Relaxed structures from a DFT study of interstitial H near the interface of amorphous Al2O3 on amorphous InGa3Zn2O8

They can include metastable forms and reference structures, such as a clean host or a free molecule. Learned potentials proposed many of the starting structures, and made any amorphous part.

A periodic cell (Al52Ga30HIn10O158Zn20, charge -1), relaxed in r2SCAN:
271
Lattice="11 0 0 0 11 0 0 0 25.3497" pbc="T T T"
O 7.881 9.376 0.183
Ga 8.328 3.952 0.284
O 0.298 9.908 0.276
In 2.508 3.891 0.458
O 5.554 7.166 0.577
Zn 7.593 0.33 0.681
Zn 3.618 0.658 0.719
Ga 9.592 9.096 0.934
Ga 5.527 5.23 0.96
Ga 3.441 7.345 1.019
O 3.674 5.465 1.147
O 8.959 5.519 1.084
O 5.819 3.207 1.185
O 1.526 7.739 1.202
In 0.016 6.195 1.297
O 8.998 2.853 1.596
O 3.02 2.276 1.677
O 3.31 10.047 1.7
O 0.371 0.971 1.79
Zn 10.937 2.848 1.751
Zn 1.443 9.722 1.928
O 6.28 0.358 2.137
O 9.001 10.572 2.09
O 0.84 4.444 2.298
O 9.871 7.805 2.325
Ga 6.052 2.098 2.609
Zn 8.3 6.409 2.743
O 6.017 5.533 2.771
O 3.962 7.795 2.781
O 7.239 8.028 2.958
Ga 10.27 0.361 3.21
Zn 8.761 3.639 3.33
Ga 5.649 7.298 3.38
Ga 3.871 9.834 3.435
In 7.304 10.031 3.448
Ga 2.848 2.007 3.468
O 0.391 9.823 3.614
O 0.957 6.706 3.8
O 4.668 2.538 3.855
O 7.302 2.45 3.911
Zn 4.805 4.58 3.912
Ga 10.719 8.059 3.97
O 2.88 0.318 4.091
Ga 1.298 4.8 4.069
O 10.012 1.935 4.237
O 8.736 5.268 4.266
Zn 2.79 7.133 4.322
O 5.447 9.736 4.368
O 1.777 2.95 4.574
O 3.128 5.229 4.659
O 8.753 10.708 4.85
O 2.995 8.896 5.034
Zn 1.641 10.329 5.141
Ga 8.321 1.537 5.208
O 5.243 7.214 5.191
Ga 5.493 2.443 5.573
O 5.922 4.254 5.6
O 10.064 7.993 5.65
O 0.537 4.724 5.803
Zn 10.704 2.935 5.879
Ga 4.673 8.851 5.982
O 6.663 1.109 6.062
In 7.843 5.022 6.191
Zn 4.844 5.836 6.422
O 8.748 2.897 6.482
In 2.451 3.882 6.551
Zn 10.786 6.335 6.627
O 4.042 2.423 6.73
In 9.155 9.588 6.678
O 0.617 10.293 6.722
O 4.577 10.45 6.993
O 7.112 9.148 7.174
O 0.955 2.489 7.433
Ga 6.367 10.816 7.399
O 9.219 5.75 7.498
O 1.357 7.057 7.531
Zn 1.55 0.645 7.717
O 6.365 5.98 7.654
O 3.678 5.091 7.758
O 4.267 8.043 7.77
Ga 0.891 8.762 7.826
O 8.819 0.27 8.047
Ga 4.447 1.916 8.447
In 8.047 2.258 8.477
O 10.139 8.925 8.522
O 6.139 1.183 8.69
Zn 2.957 6.726 8.686
Ga 3.901 9.78 8.669
In 6.235 7.815 8.763
O 3.15 0.722 8.892
Ga 5.498 4.821 8.972
O 2.095 9.444 8.992
Ga 0.391 2.742 9.219
O 7.167 4.013 9.217
Zn 8.818 5.159 9.267
O 9.673 3.243 9.525
O 5.526 9.699 9.633
O 0.261 0.871 9.707
O 4.532 3.281 9.676
Ga 9.599 10.912 9.747
O 1.665 3.956 9.808
Ga 9.546 7.912 9.943
O 4.915 6.31 9.953
O 7.83 7.28 9.995
Zn 1.904 0.018 10.348
O 10.183 6.257 10.346
Zn 6.324 0.251 10.562
O 8.226 0.997 10.563
O 2.335 6.928 10.731
Ga 3.115 3.34 10.827
O 9.793 9.474 11.026
In 0.858 5.432 11.148
O 3.018 9.863 11.385
O 2.47 1.766 11.558
In 9.13 2.619 11.615
Zn 7.758 6.297 11.725
Ga 4.316 6.426 11.708
O 0.008 3.546 11.962
Ga 2.22 8.363 11.958
O 5.347 1.068 12.069
O 3.515 4.685 12.056
O 8.239 4.491 12.19
O 6.004 6.89 12.429
Zn 3.68 0.251 12.532
O 10.297 1.133 12.838
Ga 1.083 1.583 12.81
Ga 9.828 9.08 12.849
O 8.476 7.806 13.021
O 0.64 8.348 13.027
O 3.488 7.52 13.058
O 0.698 5.653 13.295
Ga 6.191 1.926 13.407
Ga 6.701 8.215 13.526
O 1.97 0.106 13.552
O 8.039 2.156 13.664
O 5.999 3.723 13.726
Al 0.073 4.076 13.653
Zn 4.123 4.19 13.773
O 6.54 10.009 13.765
Al 7.85 4.111 13.865
O 1.282 2.874 14.097
Al 0.741 7.067 14.282
O 9.72 10.039 14.425
Ga 9.471 0.974 14.554
O 9.592 4.103 14.609
O 7.505 5.612 14.853
Al 3.752 7.529 14.856
O 5.534 1.378 15.135
O 4.215 5.733 15.065
O 5.79 7.653 15.158
O 3.398 9.33 15.16
Al 2.025 10.498 15.173
O 2.102 6.823 15.333
O 10.357 7.31 15.32
Al 6.499 10.856 15.254
O 3.309 3.447 15.534
Al 5.884 5.808 15.665
Al 8.807 6.525 15.73
O 8.091 0.374 15.885
O 10.555 1.926 15.919
Al 1.485 2.532 15.856
Al 2.578 5.15 15.913
Al 9.98 9.02 15.909
O 2.316 0.977 16.08
O 0.693 9.684 16.08
Al 4.812 2.707 16.196
O 0.88 4.3 16.172
O 8.31 8.243 16.154
Al 9.934 3.647 16.384
O 5.841 4.134 16.531
O 5.795 9.898 16.589
Al 6.633 8.232 16.795
Al 4.106 9.389 16.793
O 8.206 2.948 16.87
O 9.072 5.244 16.96
O 4.139 7.684 17.087
O 6.734 6.383 17.219
Al 7.395 4.457 17.349
Al 8.178 1.302 17.378
H 6.214 0.132 17.59
O 4.371 1.928 17.696
O 2.721 5.328 17.657
O 2.942 10.222 17.692
O 1.627 2.553 17.838
Al 1.183 9.634 17.818
Al 2.732 1.039 17.95
O 6.644 0.8 18.176
O 10.385 3.494 18.234
Al 1.253 4.373 18.249
Al 2.95 6.998 18.193
O 10.285 9.137 18.195
O 1.491 7.975 18.282
O 9.451 0.861 18.497
O 6.902 8.518 18.54
O 0.962 0.228 18.621
Al 0.018 1.844 18.574
O 0.208 5.775 18.591
Al 9.565 5.083 18.955
Al 7.319 6.796 18.975
Al 10.824 7.463 19.002
O 7.593 4.762 19.089
O 9.062 6.875 19.14
Al 5.173 1.568 19.274
Al 9.55 10.298 19.38
O 3.44 0.936 19.719
O 4.685 9.249 19.661
O 3.516 6.769 19.833
Al 6.413 9.723 19.803
O 1.919 4.249 20.059
O 6.024 6.394 20.13
O 6.089 2.833 20.185
O 0.519 1.904 20.295
O 8.079 10.153 20.276
Al 1.055 0.167 20.509
O 5.798 0.377 20.515
Al 6.227 4.634 20.54
O 2.126 9.723 20.598
O 9.887 4.726 20.677
O 0.248 7.487 20.733
Al 4.897 7.726 20.677
Al 3.795 10.421 20.678
Al 2.993 5.44 20.832
O 10.511 10.359 20.83
Al 1.382 3.04 21.251
O 4.437 4.536 21.349
O 6.399 8.688 21.377
Al 6.711 1.667 21.558
Al 0.134 5.813 21.569
Al 1.787 8.15 21.573
O 3.655 8.249 21.918
O 8.378 2.359 21.96
O 7.285 4.866 22.026
O 1.89 6.237 21.958
Al 7.756 9.637 21.966
Al 8.964 4.221 22.11
O 1.112 0.414 22.299
O 2.758 2.462 22.266
O 0.486 3.978 22.413
O 3.992 10.945 22.461
Al 10.725 10.221 22.647
Al 4.224 3.37 22.665
O 7.071 0.118 22.754
O 5.709 2.433 22.839
O 9.851 5.974 22.827
O 9.207 9.075 22.783
Al 2.579 0.842 23.067
O 0.903 8.843 23.063
O 5.106 6.427 23.195
Al 6.655 5.778 23.416
Al 4.276 7.897 23.507
Al 5.437 10.82 23.521
Al 8.799 1.771 23.595
Al 9.343 7.462 23.582
O 10.078 0.567 23.922
O 9.34 3.606 23.935
O 7.643 7.143 23.985
Al 0.115 3.983 24.101
O 5.491 9.132 24.061
O 4.118 3.508 24.421
O 2.958 8.001 24.642
O 2.181 0.564 24.72
Al 5.759 2.585 24.763
O 6.704 4.616 24.8
Al 1.135 8.397 24.81
O 5.155 0.865 24.899
O 7.574 1.937 24.864
O 0.971 5.2 25
O 10.359 7.705 25.003
O 0.599 2.618 25.113
Al 6.663 8.214 25.053
Al 0.486 0.765 25.286

A periodic cell (Al52Ga30HIn10O158Zn20, charge -1), relaxed in r2SCAN:
271
Lattice="11 0 0 0 11 0 0 0 25.3497" pbc="T T T"
O 7.895 9.392 0.187
Ga 8.345 3.946 0.279
O 0.313 9.924 0.263
In 2.51 3.911 0.476
O 5.581 7.189 0.612
Zn 7.605 0.347 0.677
Zn 3.646 0.674 0.717
Ga 9.608 9.109 0.924
Ga 5.538 5.245 0.963
Ga 3.467 7.368 0.997
O 3.687 5.488 1.143
O 8.98 5.513 1.087
O 5.827 3.218 1.196
O 1.546 7.753 1.182
In 0.031 6.209 1.284
O 9.008 2.853 1.604
O 3.034 2.287 1.68
Zn 10.943 2.86 1.748
O 3.326 10.062 1.696
O 0.386 0.984 1.79
Zn 1.458 9.733 1.915
O 6.292 0.362 2.133
O 9.015 10.581 2.09
O 0.863 4.451 2.285
O 9.885 7.813 2.313
Ga 6.059 2.1 2.611
Zn 8.316 6.408 2.74
O 6.028 5.534 2.776
O 3.973 7.809 2.773
O 7.261 8.025 2.977
Ga 10.286 0.368 3.204
Zn 8.761 3.639 3.332
Ga 5.659 7.301 3.368
Ga 3.88 9.837 3.432
In 7.314 10.033 3.439
Ga 2.854 2.005 3.466
O 0.403 9.827 3.605
O 0.965 6.708 3.785
O 7.308 2.445 3.916
O 4.674 2.534 3.857
Zn 4.813 4.577 3.908
Ga 10.729 8.064 3.959
O 2.886 0.318 4.094
Ga 1.308 4.802 4.061
O 10.018 1.929 4.242
O 8.74 5.267 4.269
Zn 2.801 7.135 4.3
O 5.456 9.743 4.366
O 1.783 2.952 4.568
O 3.135 5.231 4.651
O 8.751 10.702 4.855
O 3.002 8.893 5.028
Zn 1.649 10.324 5.14
Ga 8.325 1.53 5.211
O 5.248 7.213 5.18
Ga 5.494 2.437 5.575
O 5.92 4.248 5.601
O 10.071 7.986 5.638
O 0.54 4.722 5.793
Zn 10.7 2.939 5.876
Ga 4.681 8.847 5.974
O 6.668 1.111 6.074
In 7.837 5.018 6.191
Zn 4.837 5.839 6.41
O 8.749 2.893 6.483
In 2.45 3.868 6.542
Zn 10.783 6.327 6.618
O 4.04 2.408 6.727
In 9.147 9.57 6.67
O 0.62 10.28 6.719
O 4.58 10.442 6.993
O 7.105 9.133 7.171
O 0.948 2.482 7.428
Ga 6.372 10.805 7.397
O 9.216 5.746 7.497
O 1.351 7.042 7.535
O 6.358 5.972 7.646
Zn 1.542 0.638 7.711
O 3.678 5.076 7.747
O 4.262 8.03 7.757
Ga 0.888 8.749 7.823
O 8.803 0.253 8.039
Ga 4.44 1.893 8.443
In 8.034 2.243 8.472
O 10.131 8.91 8.515
O 6.131 1.162 8.698
Zn 2.954 6.712 8.683
Ga 3.895 9.763 8.661
In 6.225 7.798 8.761
O 3.139 0.704 8.888
Ga 5.476 4.804 8.953
O 2.093 9.419 8.996
Ga 0.375 2.725 9.213
O 7.149 3.999 9.198
Zn 8.805 5.139 9.259
O 9.657 3.223 9.527
O 5.511 9.674 9.638
O 0.248 0.852 9.698
O 4.517 3.261 9.67
Ga 9.589 10.888 9.734
O 1.649 3.933 9.81
O 4.885 6.291 9.934
Ga 9.538 7.886 9.929
O 7.822 7.252 9.987
Zn 1.893 10.998 10.342
O 10.168 6.232 10.352
Zn 6.311 0.228 10.562
O 8.218 0.967 10.564
O 2.32 6.904 10.734
Ga 3.101 3.312 10.823
O 9.784 9.449 11.014
In 0.844 5.405 11.152
O 2.998 9.845 11.391
O 2.454 1.742 11.563
In 9.123 2.579 11.62
Zn 7.752 6.26 11.718
Ga 4.296 6.406 11.694
O 10.989 3.52 11.97
O 3.503 4.661 12.049
Ga 2.205 8.342 11.956
O 5.337 1.023 12.081
O 8.214 4.445 12.194
O 5.993 6.893 12.381
Zn 3.658 0.229 12.541
Ga 1.064 1.559 12.818
Ga 9.814 9.054 12.831
O 10.278 1.114 12.868
O 8.463 7.777 13.012
O 0.625 8.325 13.027
O 3.472 7.495 13.055
O 0.677 5.624 13.299
Ga 6.183 1.847 13.44
Ga 6.684 8.217 13.483
O 1.95 0.083 13.563
O 8.024 2.113 13.703
O 5.974 3.657 13.743
Al 0.056 4.046 13.663
Zn 4.097 4.138 13.76
O 6.557 9.998 13.824
Al 7.824 4.054 13.863
O 1.282 2.859 14.095
Al 0.741 7.041 14.276
O 9.683 10.006 14.41
Ga 9.445 0.941 14.595
O 9.572 4.07 14.627
O 7.49 5.561 14.843
Al 3.743 7.504 14.852
O 4.192 5.69 15.056
O 5.769 7.573 15.087
O 5.53 1.326 15.167
O 3.374 9.302 15.171
Al 2.012 10.478 15.184
O 2.094 6.801 15.334
O 10.352 7.273 15.312
Al 6.496 10.812 15.351
O 3.304 3.413 15.533
Al 5.866 5.738 15.636
Al 8.817 6.45 15.694
O 10.568 1.901 15.916
Al 1.481 2.512 15.856
Al 2.573 5.123 15.908
Al 9.955 8.987 15.87
O 8.098 0.314 15.963
O 2.318 0.96 16.085
O 8.298 8.166 16.15
O 0.652 9.676 16.085
Al 4.805 2.668 16.184
O 0.886 4.278 16.179
Al 9.897 3.566 16.4
O 5.841 4.095 16.519
O 5.787 9.761 16.569
Al 6.572 8.147 16.668
Al 4.099 9.378 16.808
O 8.17 2.837 16.944
O 9.021 5.176 16.952
O 4.143 7.664 17.076
O 6.658 6.379 17.22
Al 7.381 4.352 17.355
Al 8.043 1.187 17.51
O 4.393 1.933 17.7
O 2.725 5.321 17.652
O 2.917 10.21 17.688
O 1.631 2.536 17.847
Al 1.169 9.635 17.815
Al 2.759 1.036 17.953
O 10.386 3.481 18.235
Al 1.258 4.367 18.233
Al 2.94 6.996 18.175
O 10.23 9.124 18.232
O 1.471 7.971 18.258
O 6.627 0.591 18.386
H 8.063 8.642 18.393
O 9.455 0.879 18.524
O 7.096 8.539 18.484
O 0.93 0.204 18.645
Al 0.024 1.837 18.587
O 0.197 5.771 18.557
Al 9.58 5.057 18.941
Al 7.308 6.638 18.948
Al 10.821 7.453 18.992
O 7.575 4.749 19.079
O 9.039 6.858 19.09
Al 5.222 1.546 19.252
Al 9.631 10.361 19.419
O 4.806 9.327 19.561
Al 6.456 10.087 19.573
O 3.454 0.924 19.708
O 3.536 6.831 19.81
O 1.93 4.294 20.054
O 6.017 6.408 20.104
O 6.078 2.858 20.188
O 8.113 10.158 20.239
O 0.56 1.917 20.302
Al 1.113 0.181 20.529
O 5.743 0.433 20.647
Al 6.182 4.643 20.575
Al 4.982 7.827 20.626
O 2.18 9.733 20.59
O 9.887 4.742 20.671
O 0.255 7.489 20.713
Al 3.867 10.434 20.692
Al 3.013 5.5 20.815
O 10.559 10.377 20.863
Al 1.413 3.071 21.246
O 4.434 4.576 21.362
O 6.401 8.704 21.386
Al 6.699 1.724 21.584
Al 0.152 5.826 21.573
Al 1.813 8.173 21.554
O 3.714 8.291 21.874
Al 7.739 9.647 21.922
O 8.375 2.395 21.954
O 7.277 4.901 22.025
O 1.915 6.284 21.951
Al 8.958 4.253 22.111
O 1.144 0.423 22.319
O 2.778 2.483 22.268
O 0.521 4.022 22.405
O 4.001 10.949 22.495
Al 4.22 3.414 22.688
Al 10.739 10.236 22.665
O 7.118 0.154 22.77
O 9.851 5.996 22.812
O 9.203 9.096 22.762
O 5.72 2.5 22.861
O 0.917 8.851 23.048
Al 2.604 0.864 23.084
O 5.097 6.423 23.258
Al 6.659 5.797 23.434
Al 4.301 7.927 23.477
Al 5.47 10.832 23.523
Al 8.79 1.765 23.578
Al 9.345 7.488 23.567
O 10.088 0.584 23.92
O 9.353 3.622 23.921
O 7.656 7.151 24.001
Al 0.127 3.997 24.092
O 5.51 9.148 24.073
O 4.113 3.524 24.442
O 2.98 8.029 24.619
O 2.199 0.594 24.735
Al 5.768 2.613 24.774
O 6.715 4.625 24.811
Al 1.154 8.408 24.794
O 5.184 0.885 24.897
O 7.592 1.967 24.872
O 0.981 5.217 24.991
O 10.369 7.723 24.988
O 0.604 2.636 25.11
Al 6.677 8.229 25.06
Al 0.5 0.784 25.285

A periodic cell (Al52Ga30HIn10O158Zn20, charge +1), relaxed in r2SCAN:
271
Lattice="11 0 0 0 11 0 0 0 25.3497" pbc="T T T"
O 7.871 9.377 0.207
Ga 8.332 3.932 0.284
O 0.289 9.918 0.288
In 2.514 3.907 0.446
O 5.585 7.196 0.636
Zn 7.539 0.318 0.662
Zn 3.609 0.68 0.704
Ga 9.59 9.101 0.929
Ga 5.537 5.247 0.959
Ga 3.459 7.36 0.987
O 3.683 5.482 1.14
O 8.96 5.502 1.111
O 5.824 3.211 1.205
O 1.536 7.744 1.178
In 0.007 6.21 1.259
O 8.991 2.852 1.634
O 3.011 2.296 1.684
Zn 10.934 2.88 1.723
O 3.302 10.087 1.719
O 0.364 1.002 1.784
Zn 1.447 9.705 1.913
O 8.992 10.561 2.125
O 6.283 0.356 2.167
O 0.814 4.473 2.312
O 9.878 7.801 2.324
Ga 6.051 2.097 2.617
O 6.014 5.532 2.783
Zn 8.308 6.395 2.76
O 3.956 7.815 2.769
O 7.265 8.005 3.055
Ga 10.285 0.377 3.176
Zn 8.714 3.647 3.335
Ga 5.639 7.302 3.362
Ga 3.865 9.853 3.444
Ga 2.839 2.01 3.466
In 7.302 10.02 3.454
O 0.386 9.834 3.607
O 0.96 6.721 3.841
O 4.662 2.541 3.862
Zn 4.8 4.579 3.907
O 7.283 2.432 3.955
Ga 10.717 8.072 3.965
O 2.877 0.335 4.122
Ga 1.286 4.815 4.072
O 10.007 1.876 4.284
O 8.717 5.247 4.307
Zn 2.805 7.135 4.303
O 5.439 9.745 4.382
O 1.764 2.95 4.577
O 3.123 5.217 4.663
O 8.686 10.675 4.921
O 2.973 8.903 5.033
Zn 1.623 10.335 5.135
Ga 8.316 1.511 5.234
O 5.19 7.214 5.177
Ga 5.503 2.44 5.565
O 5.913 4.254 5.616
O 10.063 7.997 5.649
O 0.533 4.71 5.813
Zn 10.7 2.93 5.879
Ga 4.643 8.848 5.978
O 6.662 1.129 6.127
In 7.813 4.998 6.226
Zn 4.808 5.848 6.418
O 8.76 2.865 6.511
In 2.451 3.864 6.525
Zn 10.769 6.324 6.617
O 4.05 2.425 6.726
In 9.128 9.562 6.699
O 0.583 10.29 6.705
O 4.556 10.44 6.993
O 7.099 9.145 7.213
Ga 6.332 10.8 7.419
O 0.959 2.482 7.452
O 9.207 5.732 7.497
O 1.353 7.036 7.515
O 6.325 5.993 7.649
Zn 1.506 0.614 7.742
O 3.646 5.079 7.747
O 4.236 8.036 7.782
Ga 0.868 8.736 7.784
O 8.83 0.245 8.087
Ga 4.433 1.91 8.442
In 8.043 2.226 8.499
O 10.121 8.844 8.479
O 6.122 1.175 8.71
Zn 2.925 6.702 8.718
Ga 3.871 9.772 8.667
In 6.193 7.802 8.785
O 3.136 0.719 8.874
O 2.05 9.474 8.933
Ga 5.464 4.818 8.959
O 7.146 4.003 9.112
Ga 0.382 2.751 9.229
Zn 8.803 5.143 9.272
O 9.662 3.23 9.548
O 5.511 9.705 9.615
O 0.248 0.87 9.693
O 4.504 3.28 9.66
Ga 9.583 10.938 9.793
O 1.627 3.959 9.858
Ga 9.512 7.888 9.923
O 4.873 6.292 9.956
O 7.802 7.242 9.983
Zn 1.885 0.005 10.333
O 10.146 6.242 10.367
Zn 6.297 0.26 10.566
O 8.216 1.019 10.576
O 2.293 6.893 10.745
Ga 3.102 3.34 10.838
O 9.768 9.465 10.985
In 0.8 5.416 11.235
O 3.003 9.822 11.32
O 2.457 1.733 11.498
In 9.152 2.619 11.679
Zn 7.745 6.255 11.743
Ga 4.298 6.405 11.74
Ga 2.229 8.337 11.978
O 5.365 0.997 12.099
O 10.948 3.615 12.079
O 3.559 4.647 12.07
O 8.097 4.404 12.182
O 5.994 6.867 12.413
Zn 3.657 0.227 12.466
O 10.32 1.07 12.77
Ga 1.096 1.523 12.789
Ga 9.83 9.068 12.823
O 8.434 7.838 12.959
O 0.615 8.325 12.985
O 3.488 7.514 13.086
O 0.764 5.659 13.349
O 1.986 0.054 13.526
Ga 6.671 8.198 13.517
Ga 6.238 1.659 13.556
O 8.065 2.008 13.716
Al 0.154 4.089 13.847
Zn 4.184 4.143 13.782
O 6 3.493 13.867
Al 7.791 4.035 13.885
O 6.349 9.971 13.881
O 1.365 2.8 14.017
Al 0.758 7.097 14.304
O 9.705 10.014 14.391
Ga 9.542 0.947 14.541
O 9.522 4.034 14.594
O 7.468 5.589 14.813
Al 3.797 7.599 14.958
O 3.621 9.502 14.953
O 5.249 1.194 15.111
O 4.202 5.737 15.06
Al 5.181 10.386 15.107
O 5.778 7.629 15.152
Al 2.121 10.498 15.185
O 10.347 7.285 15.312
O 2.121 6.922 15.367
O 3.296 3.459 15.515
H 7.714 10.671 15.617
Al 5.87 5.787 15.681
Al 8.789 6.48 15.708
Al 1.516 2.55 15.793
O 0.835 4.327 15.846
Al 2.546 5.165 15.834
O 10.595 1.923 15.863
Al 9.984 9.015 15.916
O 2.342 1.006 16.045
O 0.746 9.644 15.992
O 8.35 0.253 16.052
O 8.314 8.22 16.093
Al 4.777 2.679 16.155
Al 9.848 3.56 16.366
O 5.824 4.109 16.532
Al 6.67 8.248 16.739
O 5.674 9.769 16.672
O 8.137 2.825 16.934
O 9.017 5.172 16.932
O 4.024 7.678 17.09
O 6.72 6.39 17.205
Al 7.364 4.377 17.372
Al 8.015 1.186 17.546
O 2.63 5.267 17.593
O 2.917 10.22 17.552
O 4.397 1.94 17.682
Al 4.319 9.28 17.703
Al 1.182 9.637 17.739
O 1.621 2.594 17.768
Al 2.75 1.057 17.901
Al 2.835 6.916 18.142
O 10.268 9.151 18.092
O 10.405 3.498 18.183
Al 1.25 4.342 18.337
O 1.462 7.995 18.282
O 6.624 0.571 18.41
O 9.461 0.88 18.514
Al 0.017 1.832 18.528
O 6.908 8.53 18.505
O 0.975 0.228 18.564
O 0.207 5.769 18.56
Al 9.554 5.079 18.929
Al 7.318 6.81 18.939
Al 10.811 7.465 18.971
O 7.592 4.753 19.091
O 9.064 6.876 19.084
Al 5.23 1.53 19.228
Al 9.602 10.311 19.346
O 4.695 9.34 19.459
Al 6.514 9.987 19.57
O 3.438 0.931 19.667
O 3.531 6.785 19.757
O 1.942 4.275 20.076
O 6.041 6.403 20.113
O 0.571 1.921 20.239
O 6.09 2.822 20.192
O 8.135 10.212 20.265
Al 1.119 0.18 20.464
Al 6.239 4.634 20.533
O 5.68 0.371 20.632
Al 4.962 7.777 20.58
O 2.215 9.758 20.594
O 9.897 4.736 20.655
O 0.258 7.496 20.698
Al 3.883 10.509 20.722
Al 3.031 5.486 20.829
O 10.592 10.32 20.77
O 6.348 8.789 21.242
Al 1.396 3.042 21.25
O 4.456 4.565 21.361
Al 1.806 8.182 21.529
Al 6.692 1.688 21.574
Al 0.148 5.831 21.552
O 3.725 8.261 21.834
O 1.913 6.282 21.938
Al 7.717 9.656 21.904
O 8.373 2.375 21.96
O 7.288 4.878 22.025
Al 8.969 4.231 22.094
O 1.103 0.448 22.269
O 2.77 2.473 22.267
O 0.497 3.995 22.401
O 3.97 10.95 22.526
Al 10.725 10.232 22.595
Al 4.229 3.389 22.671
O 9.185 9.092 22.731
O 7.088 0.139 22.765
O 9.866 5.99 22.81
O 5.712 2.451 22.868
O 0.91 8.865 23.035
Al 2.554 0.86 23.074
O 5.101 6.422 23.28
Al 6.66 5.776 23.421
Al 9.344 7.486 23.544
Al 4.285 7.919 23.456
Al 5.449 10.836 23.533
Al 8.787 1.763 23.583
O 10.079 0.571 23.912
O 9.34 3.618 23.936
O 7.651 7.147 23.975
O 5.513 9.134 24.033
Al 0.112 3.997 24.085
O 4.115 3.504 24.435
O 2.973 8.038 24.613
O 2.164 0.577 24.727
Al 5.763 2.597 24.777
O 6.708 4.622 24.819
Al 1.14 8.418 24.782
O 5.194 0.86 24.939
O 7.589 1.956 24.885
O 0.976 5.207 24.995
O 10.353 7.725 24.983
Al 6.665 8.212 25.036
O 0.594 2.636 25.111
Al 0.467 0.776 25.274
